Relaxed structures: Pm-3m HfIr3(100) on Fm-3m Cu(100)

2 cells of HfIr3(100) on 5 of Cu(100), with [01-1] along [01-3]; the film is strained by +1.7% and +1.7% in the plane and −1.2% along its normal. The learned potential PET-MAD placed the film on the substrate, for up to three pairs of terminations. DFT then relaxed up to 6 Å on each side of the interface, with the rest of the substrate held and the rest of the film rigid, and the same atoms of each slab alone.

The interface (35 Cu, 6 Hf and 18 Ir atoms), relaxed in r2SCAN+rVV10:
59
Lattice="2.5239 5.0479 0 -5.0479 2.5239 0 0 0 35.84" pbc="T T F"
Cu -2.524 2.523 6.798
Cu 0 2.523 6.798
Cu -2.524 5.047 6.798
Cu 0 5.047 6.798
Cu -2.524 7.57 6.798
Cu -1.263 1.261 8.516
Cu -3.787 3.784 8.516
Cu -1.263 3.784 8.516
Cu 1.261 3.784 8.516
Cu -1.263 6.308 8.516
Cu 0.001 0.001 10.294
Cu -2.523 2.525 10.294
Cu 0.001 2.525 10.294
Cu -2.523 5.049 10.294
Cu 0.001 5.049 10.294
Cu -1.262 1.262 12.048
Cu -3.786 3.786 12.048
Cu -1.262 3.786 12.048
Cu 1.262 3.786 12.048
Cu -1.262 6.31 12.048
Cu -5.042 2.525 13.827
Cu -2.529 2.523 13.827
Cu -0.002 2.529 13.829
Cu -2.524 5.049 13.801
Cu 0.001 5.043 13.826
Cu -1.265 1.258 15.567
Cu -3.762 3.825 15.598
Cu -1.3 3.81 15.6
Cu 1.299 3.767 15.6
Cu -1.281 6.272 15.601
Cu -2.579 2.428 17.309
Cu -4.983 2.623 17.304
Cu -0.099 2.579 17.297
Cu 0.097 4.982 17.318
Cu -2.53 5.066 17.619
Ir 0.651 1.862 19.482
Ir -1.819 3.221 19.473
Ir 1.813 4.436 19.481
Ir -0.658 5.801 19.473
Ir -1.266 1.304 21.31
Ir -2.525 5.092 21.307
Hf -3.787 2.569 21.39
Hf -0.005 3.829 21.39
Ir 0.63 1.934 23.302
Ir -1.893 3.2 23.302
Ir 1.887 4.458 23.301
Ir -0.635 5.726 23.302
Ir -1.264 1.305 25.244
Hf -3.791 2.569 25.198
Hf -0.005 3.831 25.198
Ir -2.526 5.091 25.244
Ir 0.634 1.935 27.197
Ir -1.893 3.198 27.196
Ir 1.893 4.46 27.196
Ir -0.628 5.721 27.197
Ir -1.26 1.302 29.073
Hf -3.789 2.568 29.073
Hf -0.003 3.83 29.073
Ir -2.522 5.088 29.073

The strained slab of Pm-3m HfIr3(100) alone (6 Hf and 18 Ir atoms), relaxed in r2SCAN+rVV10:
24
Lattice="2.5239 5.0479 0 -5.0479 2.5239 0 0 0 23.04" pbc="T T F"
Ir 0.626 1.939 6.73
Ir -1.899 3.202 6.73
Ir 1.887 4.464 6.73
Ir -0.636 5.725 6.73
Ir -1.268 1.309 8.56
Hf -3.792 2.571 8.583
Hf -0.006 3.833 8.583
Ir -2.53 5.095 8.56
Ir 0.625 1.941 10.524
Ir -1.9 3.202 10.524
Ir 1.886 4.464 10.524
Ir -0.637 5.726 10.524
Hf -3.795 2.573 12.423
Hf -0.009 3.835 12.423
Ir -1.267 1.309 12.469
Ir -2.529 5.095 12.469
Ir 0.63 1.939 14.422
Ir -1.897 3.202 14.421
Ir 1.889 4.464 14.421
Ir -0.632 5.725 14.422
Ir -1.264 1.306 16.298
Hf -3.793 2.572 16.298
Hf -0.007 3.834 16.298
Ir -2.526 5.092 16.298

The interface (35 Cu, 6 Hf and 18 Ir atoms), relaxed in r2SCAN+rVV10:
59
Lattice="2.5239 5.0479 0 -5.0479 2.5239 0 0 0 35.84" pbc="T T F"
Cu -2.524 2.523 6.745
Cu 0 2.523 6.745
Cu -2.524 5.047 6.745
Cu 0 5.047 6.745
Cu -2.524 7.57 6.745
Cu -1.263 1.261 8.463
Cu -3.787 3.784 8.463
Cu -1.263 3.784 8.463
Cu 1.261 3.784 8.463
Cu -1.263 6.308 8.463
Cu 0.001 0.001 10.241
Cu -2.523 2.525 10.241
Cu 0.001 2.525 10.241
Cu -2.523 5.049 10.241
Cu 0.001 5.049 10.241
Cu -1.262 1.262 11.995
Cu -3.786 3.786 11.995
Cu -1.262 3.786 11.995
Cu 1.262 3.786 11.995
Cu -1.262 6.31 11.995
Cu -2.527 2.533 13.764
Cu -0.008 2.52 13.763
Cu 0.004 5.042 13.767
Cu 2.522 5.046 13.814
Cu -2.516 5.051 13.768
Cu -1.298 1.317 15.536
Cu 1.208 3.741 15.534
Cu -3.742 3.82 15.535
Cu -1.22 6.267 15.532
Cu -1.258 3.786 15.605
Cu 2.512 5.037 17.053
Cu -0.043 2.411 17.428
Cu -2.627 2.59 17.411
Cu 0.099 5.017 17.397
Cu -2.469 5.139 17.384
Ir -2.424 1.291 19.554
Hf -4.948 2.556 19.625
Hf -1.194 3.821 19.587
Ir -3.714 5.086 19.556
Ir -0.563 1.926 21.468
Ir -3.069 3.207 21.466
Ir 0.718 4.43 21.465
Ir -1.786 5.713 21.463
Ir -2.438 1.295 23.427
Hf -4.963 2.557 23.419
Hf -1.175 3.82 23.428
Ir -3.699 5.08 23.427
Ir -0.544 1.927 25.344
Ir -3.069 3.187 25.343
Ir 0.717 4.449 25.343
Ir -1.806 5.713 25.344
Ir -2.438 1.295 27.316
Hf -4.96 2.561 27.268
Hf -1.175 3.823 27.268
Ir -3.7 5.081 27.316
Ir -0.544 1.925 29.115
Ir -3.064 3.184 29.116
Ir 0.722 4.446 29.116
Ir -1.806 5.711 29.115

The strained slab of Pm-3m HfIr3(100) alone (6 Hf and 18 Ir atoms), relaxed in r2SCAN+rVV10:
24
Lattice="2.5239 5.0479 0 -5.0479 2.5239 0 0 0 23.04" pbc="T T F"
Ir -2.441 1.295 6.795
Hf -4.966 2.558 6.789
Hf -1.18 3.82 6.789
Ir -3.703 5.081 6.795
Ir -0.548 1.926 8.638
Ir -3.072 3.188 8.638
Ir 0.714 4.45 8.638
Ir -1.81 5.712 8.638
Ir -2.441 1.295 10.605
Hf -4.965 2.558 10.603
Hf -1.179 3.82 10.603
Ir -3.703 5.081 10.605
Ir -0.548 1.927 12.525
Ir -3.072 3.188 12.525
Ir 0.714 4.45 12.525
Ir -1.81 5.713 12.525
Hf -4.964 2.561 14.45
Hf -1.178 3.823 14.45
Ir -2.442 1.295 14.497
Ir -3.704 5.081 14.497
Ir -0.548 1.926 16.297
Ir -3.067 3.185 16.297
Ir 0.718 4.447 16.297
Ir -1.81 5.712 16.297
